Relaxed crystal structures

NaMn4N4 (I4/m), relaxed in r2SCAN:
{"group": "I4/m", "cell": {"a": 8.004, "c": 3.041}, "sites": [["Na", "2a", 0, 0, 0], ["Mn", "8h", 0.1732, 0.3706, 0], ["N", "8h", 0.2544, 0.6001, 0]]}

Mn3N2 (I4/mmm), relaxed in r2SCAN+U:
{"group": "I4/mmm", "cell": {"a": 3.043, "c": 12.334}, "sites": [["Mn", "2a", 0, 0, 0], ["Mn", "4e", 0, 0, 0.3321], ["N", "4e", 0, 0, 0.1591]]}

MnN (P63/mmc), relaxed in r2SCAN:
{"group": "P6_3/mmc", "cell": {"a": 3.511, "c": 4.019}, "sites": [["Mn", "2c", "1/3", "2/3", 0.25], ["N", "2d", "1/3", "2/3", 0.75]]}
